Relaxed structures from a DFT study of cleavage through a sheet of Ni on Fe sites in the (110) plane of Fe (Im-3m); 4.55 Ni per nm² or 1 per 4 primitive cells of the plane, neutral cell, cut between atomic planes 1.97 Å apart

They can include metastable forms, forms that only their symmetry keeps from distorting, and reference structures, such as a clean host or a free molecule. Many lattices were held, and may come from another functional. Learned potentials proposed many of the starting structures, and made any amorphous part.

A slab (27 Fe and 1 Ni atoms, net moment 61.2 μB), relaxed in PBEsol with the first 4 atoms held:
28
Lattice="4.829 0 0 -1.6097 4.5528 0 0 0 24.3" pbc="T T F"
Fe -0.805 2.276 12.164
Fe 1.61 2.276 12.164
Fe -1.61 4.552 12.164
Fe 0.805 4.552 12.164
Fe 0.805 1.138 6.28
Fe 3.219 1.138 6.279
Fe 0 3.414 6.279
Fe 2.414 3.414 6.279
Fe 0 0 8.238
Fe 2.414 0 8.236
Fe -0.805 2.276 8.236
Fe 1.61 2.276 8.238
Fe 0.805 1.138 10.206
Fe 3.219 1.138 10.21
Fe 0 3.414 10.21
Fe 2.414 3.414 10.206
Fe 0.805 1.138 14.116
Fe 3.219 1.138 14.133
Fe 0 3.414 14.133
Fe 2.414 3.414 14.128
Fe 0.009 0.012 16.104
Fe 1.601 2.263 16.104
Fe 4.023 2.277 16.115
Fe 0.806 4.551 16.115
Ni 2.414 3.414 17.997
Fe 0.805 1.138 18.057
Fe 3.219 1.138 18.113
Fe 0 3.414 18.113

A periodic cell of the crystal with a sheet of the guest (Fe27Ni, net moment 59 μB), relaxed in PBEsol with its height free:
{"group": "C2/m", "cell": {"a": 5.576, "b": 7.886, "c": 13.911, "beta": 95.75}, "sites": [["Fe", "2b", 0, 0.5, 0], ["Fe", "4e", 0.25, 0.25, 0], ["Fe", "4i", 0.0716, 0, 0.2864], ["Fe", "4i", 0.0718, 0.5, 0.2871], ["Fe", "4i", 0.1426, 0, 0.5711], ["Fe", "4i", 0.143, 0.5, 0.5712], ["Fe", "4i", 0.212, 0.5, 0.856], ["Fe", "4i", 0.2159, 0, 0.8561], ["Fe", "8j", 0.0357, 0.2494, 0.1429], ["Fe", "8j", 0.1073, 0.25, 0.429], ["Fe", "8j", 0.1784, 0.25, 0.714], ["Ni", "2a", 0, 0, 0]]}
